Relaxed structures: P6/mmm NbB2(10-11) on P4mm PbTiO3(100)

5 cells of NbB2(10-11) on 4 of PbTiO3(100), with [10-1-2] along [001]; the film is strained by +0.6% and −3.2% in the plane and +0.3% along its normal. The learned potential PET-MAD placed the film on the substrate, for up to three pairs of terminations. DFT then relaxed up to 6 Å on each side of the interface, with the rest of the substrate held and the rest of the film rigid, and the same atoms of each slab alone.

The interface (60 B, 30 Nb, 60 O, 20 Pb and 20 Ti atoms), relaxed in r2SCAN+rVV10:
190
Lattice="0 8.2659 0 -7.7907 -4.1329 0 0 0 44.8" pbc="T T F"
O -5.845 -1.552 7.133
Pb -7.781 -0.173 7.144
Pb -3.886 -0.173 7.144
O -5.845 2.581 7.133
O -1.95 2.581 7.133
Pb -7.781 3.959 7.144
Pb -3.886 3.959 7.144
O -1.95 6.714 7.133
Ti -5.839 -1.919 8.98
O -3.898 -1.554 9.012
O -5.849 0.439 8.993
O -1.954 0.439 8.993
Ti -5.839 2.214 8.98
Ti -1.944 2.214 8.98
O -3.898 2.579 9.012
O -0.002 2.579 9.012
O -5.849 4.572 8.993
O -1.954 4.572 8.993
Ti -1.944 6.347 8.98
O -0.002 6.711 9.012
O -5.847 -1.575 10.985
Pb -7.783 -0.015 11.008
Pb -3.887 -0.014 11.008
O -5.847 2.558 10.985
O -1.951 2.558 10.985
Pb -7.783 4.118 11.008
Pb -3.887 4.118 11.008
O -1.951 6.691 10.985
Ti -5.843 -1.902 12.918
O -3.895 -1.59 12.918
O -5.843 0.443 12.918
O -1.948 0.443 12.918
Ti -5.843 2.231 12.918
Ti -1.948 2.231 12.918
O -3.895 2.542 12.918
O 0 2.542 12.918
O -5.843 4.576 12.918
O -1.948 4.576 12.918
Ti -1.948 6.364 12.918
O 0 6.676 12.918
O -5.843 -1.59 14.866
Pb -3.895 0.016 14.866
Pb 0 0.016 14.866
O -5.843 2.542 14.866
O -1.948 2.542 14.866
Pb -3.895 4.149 14.866
Pb 0 4.149 14.866
O -1.948 6.676 14.866
Ti -5.843 -1.902 16.814
O -3.895 -1.59 16.814
O -5.843 0.443 16.814
O -1.948 0.443 16.814
Ti -5.843 2.231 16.814
Ti -1.948 2.231 16.814
O -3.895 2.542 16.814
O 0 2.542 16.814
O -5.843 4.576 16.814
O -1.948 4.576 16.814
Ti -1.948 6.364 16.814
O 0 6.676 16.814
O -5.843 -1.59 18.761
Pb -3.895 0.016 18.761
Pb 0 0.016 18.761
O -5.843 2.542 18.761
O -1.948 2.542 18.761
Pb -3.895 4.149 18.761
Pb 0 4.149 18.761
O -1.948 6.676 18.761
O -3.895 -1.568 20.638
Ti -5.831 -1.921 20.692
O -5.851 0.464 20.692
O -1.94 0.464 20.691
Ti -5.837 2.242 20.705
Ti -1.952 2.242 20.705
O -7.786 2.535 20.734
O -3.895 2.543 20.676
O -0.004 2.534 20.733
O -5.828 4.567 20.716
O -1.962 4.568 20.717
Ti -1.96 6.345 20.692
O -5.742 -1.55 22.599
Pb -7.77 0.033 22.649
Pb -0.018 0.03 22.646
Pb -3.896 0.07 22.561
O -2.049 6.718 22.599
O -5.739 2.485 22.709
O -2.051 2.48 22.71
Pb -3.894 4.077 22.763
O -7.71 -1.724 24.262
O -0.079 6.535 24.256
Ti -5.768 -1.86 24.525
O -3.895 -1.385 24.474
Ti -2.019 6.408 24.526
Ti -6.047 2.179 24.625
Ti -1.742 2.176 24.623
O -6.178 0.376 24.744
O -1.599 0.373 24.749
O -5.649 4.565 24.742
O -2.139 4.567 24.741
O -3.891 2.303 24.822
B -3.893 2.516 26.26
B -7.009 2.615 26.737
B -0.781 2.614 26.739
B -5.45 -1.533 26.789
B -2.341 6.734 26.79
Nb -6.942 0.265 26.998
Nb -0.843 0.266 26.997
Nb -5.48 4.395 26.956
Nb -2.299 4.395 26.952
Nb -3.894 0.236 27.092
B -7.027 -2.117 27.19
B -5.407 2.051 27.166
B -2.378 2.051 27.166
B -3.893 6.132 27.219
B -0.759 6.15 27.19
B -7.014 -3.232 28.681
B -5.438 0.927 28.682
B -2.35 0.925 28.682
B -3.893 5.01 28.669
B -0.772 5.034 28.678
Nb -5.455 -1.441 29.074
Nb -6.995 2.705 29.067
Nb -3.896 2.71 29.096
Nb -0.792 2.702 29.065
Nb -2.332 6.822 29.077
B -7.003 0.351 29.393
B -3.892 0.359 29.423
B -0.782 0.351 29.394
B -5.454 4.482 29.401
B -2.333 4.481 29.399
B -7.01 -0.772 30.791
B -3.895 -0.774 30.795
B -5.453 3.366 30.797
B -2.331 3.367 30.798
B -0.776 7.493 30.791
Nb -7.012 -3.105 31.161
Nb -5.457 1.025 31.16
Nb -2.328 1.025 31.155
Nb -3.891 5.162 31.167
Nb -0.775 5.16 31.161
B -5.45 -1.331 31.511
B -7.008 2.802 31.511
B -3.891 2.802 31.511
B -0.775 2.802 31.511
B -2.333 6.935 31.511
B -5.45 -2.417 32.906
B -7.008 1.716 32.906
B -3.891 1.716 32.906
B -0.775 1.716 32.906
B -2.333 5.849 32.906
Nb -7.007 -0.622 33.252
Nb -3.891 -0.622 33.252
Nb -5.449 3.511 33.252
Nb -2.333 3.511 33.252
Nb -0.775 7.644 33.252
B -7.008 -2.961 33.604
B -5.449 1.172 33.604
B -2.333 1.172 33.604
B -3.891 5.305 33.604
B -0.775 5.305 33.604
B -5.449 0.066 35.001
B -2.333 0.066 35.001
B -7.008 4.199 35.001
B -3.891 4.199 35.001
B -0.775 4.199 35.001
Nb -5.449 -2.274 35.33
Nb -7.007 1.859 35.33
Nb -3.89 1.859 35.33
Nb -0.774 1.859 35.33
Nb -2.332 5.992 35.33
B -7.007 -0.499 35.694
B -3.891 -0.499 35.694
B -5.449 3.634 35.694
B -2.332 3.634 35.694
B -0.774 7.766 35.694
B -7.008 -1.565 37.343
B -3.891 -1.565 37.343
Nb -5.448 0.212 37.335
Nb -2.332 0.212 37.335
B -5.449 2.568 37.343
B -2.333 2.568 37.343
Nb -7.006 4.345 37.335
Nb -3.89 4.345 37.335
Nb -0.774 4.345 37.335
B -0.775 6.701 37.343
B -5.448 -2.178 37.743
B -7.006 1.955 37.743
B -3.89 1.955 37.743
B -0.773 1.955 37.743
B -2.332 6.088 37.743

The strained slab of P6/mmm NbB2(10-11) alone (60 B and 30 Nb atoms), relaxed in r2SCAN+rVV10:
90
Lattice="0 8.2659 0 -7.7907 -4.1329 0 0 0 25.6" pbc="T T F"
B -5.454 -1.486 7.258
B -7.012 2.647 7.258
B -3.896 2.647 7.258
B -0.78 2.647 7.258
B -2.339 6.78 7.258
B -7.012 -2.086 7.611
B -5.454 2.046 7.611
B -2.338 2.047 7.611
B -3.896 6.179 7.611
B -0.779 6.179 7.611
Nb -7.012 0.279 7.671
Nb -3.896 0.279 7.671
Nb -0.779 0.279 7.671
Nb -5.454 4.412 7.671
Nb -2.338 4.412 7.671
B -7.012 -3.169 9.303
B -5.454 0.964 9.303
B -2.337 0.964 9.303
B -3.896 5.097 9.303
B -0.779 5.097 9.303
Nb -5.445 -1.399 9.678
Nb -7.003 2.734 9.678
Nb -3.886 2.734 9.678
Nb -0.77 2.734 9.678
Nb -2.328 6.867 9.678
B -7.008 0.386 9.995
B -3.892 0.385 9.995
B -0.775 0.385 9.995
B -5.45 4.518 9.995
B -2.333 4.518 9.995
B -7.009 -0.739 11.388
B -3.892 -0.739 11.388
B -5.451 3.394 11.388
B -2.334 3.394 11.388
B -0.776 7.527 11.388
Nb -7.012 -3.08 11.758
Nb -5.454 1.053 11.758
Nb -2.337 1.053 11.758
Nb -3.896 5.186 11.758
Nb -0.779 5.186 11.758
B -5.448 -1.298 12.103
B -7.006 2.835 12.103
B -3.89 2.835 12.103
B -0.774 2.835 12.103
B -2.332 6.968 12.103
B -5.448 -2.384 13.498
B -7.006 1.749 13.498
B -3.89 1.749 13.498
B -0.774 1.749 13.498
B -2.332 5.882 13.498
Nb -7.005 -0.588 13.844
Nb -3.889 -0.589 13.844
Nb -5.447 3.544 13.844
Nb -2.331 3.544 13.844
Nb -0.773 7.677 13.844
B -7.006 -2.928 14.196
B -5.448 1.205 14.196
B -2.332 1.205 14.196
B -3.89 5.338 14.196
B -0.773 5.338 14.196
B -5.448 0.099 15.593
B -2.332 0.1 15.593
B -7.006 4.233 15.593
B -3.89 4.232 15.593
B -0.773 4.232 15.593
Nb -5.447 -2.241 15.922
Nb -7.005 1.892 15.922
Nb -3.889 1.892 15.922
Nb -0.772 1.892 15.922
Nb -2.331 6.025 15.922
B -7.005 -0.466 16.286
B -3.889 -0.466 16.286
B -5.447 3.667 16.286
B -2.331 3.667 16.286
B -0.773 7.8 16.286
B -7.006 -1.532 17.935
B -3.89 -1.532 17.935
Nb -5.446 0.245 17.927
Nb -2.33 0.245 17.927
B -5.448 2.601 17.935
B -2.332 2.601 17.935
Nb -7.005 4.378 17.927
Nb -3.888 4.378 17.927
Nb -0.772 4.378 17.927
B -0.773 6.734 17.935
B -5.446 -2.145 18.335
B -7.005 1.988 18.335
B -3.888 1.988 18.335
B -0.772 1.988 18.335
B -2.33 6.121 18.335

The interface (60 B, 30 Nb, 60 O, 20 Pb and 20 Ti atoms), relaxed in r2SCAN+rVV10:
190
Lattice="0 8.2659 0 -7.7907 -4.1329 0 0 0 44.8" pbc="T T F"
O -7.788 -1.623 7.045
O -3.892 -1.623 7.045
O -7.788 2.51 7.045
O -3.892 2.51 7.045
Ti -5.845 -1.897 7.234
O -5.842 0.468 7.156
O -1.947 0.468 7.156
Ti -5.845 2.236 7.234
Ti -1.95 2.236 7.234
O -5.842 4.601 7.156
O -1.947 4.601 7.156
Ti -1.95 6.369 7.234
Pb -3.896 0.076 8.899
Pb 0 0.076 8.899
Pb -3.896 4.209 8.899
Pb 0 4.209 8.899
O -5.843 -1.621 9.044
O -5.843 2.512 9.044
O -1.948 2.512 9.044
O -1.948 6.645 9.044
Ti -5.849 -1.906 11.029
O -7.79 -1.584 11.007
O -3.894 -1.584 11.007
O -5.844 0.461 11.009
O -1.949 0.462 11.009
Ti -5.849 2.227 11.029
Ti -1.954 2.227 11.029
O -7.79 2.549 11.007
O -3.894 2.549 11.007
O -5.844 4.594 11.009
O -1.949 4.594 11.009
Ti -1.954 6.36 11.029
O -5.843 -1.59 12.943
Pb -3.895 0.016 12.943
Pb 0 0.016 12.943
O -5.843 2.542 12.943
O -1.948 2.542 12.943
Pb -3.895 4.149 12.943
Pb 0 4.149 12.943
O -1.948 6.676 12.943
Ti -5.843 -1.902 14.89
O -3.895 -1.59 14.89
O -5.843 0.443 14.89
O -1.948 0.443 14.89
Ti -5.843 2.231 14.89
Ti -1.948 2.231 14.89
O -3.895 2.542 14.89
O 0 2.542 14.89
O -5.843 4.576 14.89
O -1.948 4.576 14.89
Ti -1.948 6.364 14.89
O 0 6.676 14.89
O -5.843 -1.59 16.838
Pb -3.895 0.016 16.838
Pb 0 0.016 16.838
O -5.843 2.542 16.838
O -1.948 2.542 16.838
Pb -3.895 4.149 16.838
Pb 0 4.149 16.838
O -1.948 6.676 16.838
Ti -5.843 -1.902 18.786
O -3.895 -1.59 18.786
O -5.843 0.443 18.786
O -1.948 0.443 18.786
Ti -5.843 2.231 18.786
Ti -1.948 2.231 18.786
O -3.895 2.542 18.786
O 0 2.542 18.786
O -5.843 4.576 18.786
O -1.948 4.576 18.786
Ti -1.948 6.364 18.786
O 0 6.676 18.786
O -5.859 -1.593 20.709
Pb -3.887 0.006 20.68
O -1.933 2.54 20.708
O -5.857 2.56 20.73
Pb -3.903 4.138 20.681
Pb -0.001 4.167 20.671
O -1.934 6.695 20.729
Pb 0.001 8.246 20.696
O -3.955 -1.603 22.596
O -3.837 2.526 22.592
O -0.002 2.519 22.569
O -1.95 4.586 22.649
Ti -5.843 -1.879 22.664
O -1.933 0.438 22.709
O -5.843 0.452 22.654
Ti -1.946 2.251 22.662
O -5.859 4.574 22.709
Ti -5.839 2.272 22.782
Ti -1.95 6.407 22.782
O 0 6.664 22.809
Pb -3.958 0.161 24.378
Pb -0.002 4.21 24.357
Pb -3.824 4.287 24.378
Pb -7.781 -3.769 24.473
O -5.491 2.419 24.622
O -2.299 6.55 24.62
O -6.048 -1.606 24.656
O -1.76 2.531 24.654
B -1.564 0.088 26.836
B -6.26 4.222 26.833
B -4.682 0.083 26.857
B -3.14 4.219 26.855
B -0.016 4.237 26.861
Nb -6.224 -1.686 27.016
Nb -1.605 2.447 27.015
Nb -4.75 2.439 27.116
Nb -3.08 6.57 27.125
Nb -0.02 6.579 27.229
B -6.25 0.668 27.265
B -3.128 0.684 27.251
B -0.019 0.693 27.287
B -4.699 4.816 27.251
B -1.577 4.8 27.266
B -4.697 -2.346 28.781
B -6.245 1.769 28.821
B -3.131 1.788 28.779
B -0.02 1.801 28.771
B -1.582 5.903 28.823
Nb -4.686 -0.014 29.186
Nb -1.577 0.004 29.188
Nb -6.254 4.137 29.183
Nb -3.144 4.121 29.181
Nb -0.017 4.111 29.195
B -6.251 -1.781 29.484
B -4.693 2.345 29.502
B -1.581 2.352 29.483
B -3.137 6.48 29.507
B -0.02 6.474 29.528
B -6.25 -0.67 30.899
B -3.135 -0.665 30.903
B -4.694 3.466 30.902
B -1.581 3.463 30.898
B -0.019 7.604 30.906
Nb -4.692 -2.46 31.268
Nb -6.248 1.669 31.269
Nb -3.134 1.67 31.27
Nb -0.019 1.675 31.27
Nb -1.58 5.802 31.27
B -4.697 -0.105 31.619
B -1.58 -0.105 31.619
B -6.255 4.028 31.619
B -3.138 4.028 31.619
B -0.022 4.028 31.619
B -6.255 -3.152 33.014
B -4.697 0.981 33.014
B -1.58 0.981 33.014
B -3.138 5.113 33.014
B -0.022 5.114 33.014
Nb -6.254 -0.815 33.36
Nb -3.138 -0.815 33.36
Nb -4.696 3.318 33.36
Nb -1.58 3.318 33.36
Nb -0.021 7.451 33.36
B -6.255 1.524 33.712
B -3.138 1.524 33.712
B -0.022 1.524 33.712
B -4.697 5.657 33.712
B -1.58 5.657 33.712
B -4.696 -1.503 35.109
B -6.255 2.63 35.109
B -3.138 2.63 35.109
B -0.022 2.63 35.109
B -1.58 6.763 35.109
Nb -6.254 -3.295 35.438
Nb -4.695 0.838 35.438
Nb -1.579 0.838 35.438
Nb -3.137 4.971 35.438
Nb -0.021 4.971 35.438
B -6.254 -0.937 35.801
B -3.137 -0.937 35.801
B -4.696 3.196 35.801
B -1.579 3.196 35.801
B -0.021 7.329 35.801
Nb -4.695 -1.649 37.443
Nb -6.253 2.484 37.443
Nb -3.137 2.484 37.443
Nb -0.021 2.484 37.443
Nb -1.579 6.617 37.443
B -6.254 0.129 37.451
B -3.138 0.129 37.451
B -0.022 0.129 37.451
B -4.696 4.261 37.451
B -1.58 4.261 37.451
B -4.695 0.741 37.851
B -1.579 0.741 37.851
B -6.253 4.874 37.851
B -3.137 4.874 37.851
B -0.02 4.874 37.851
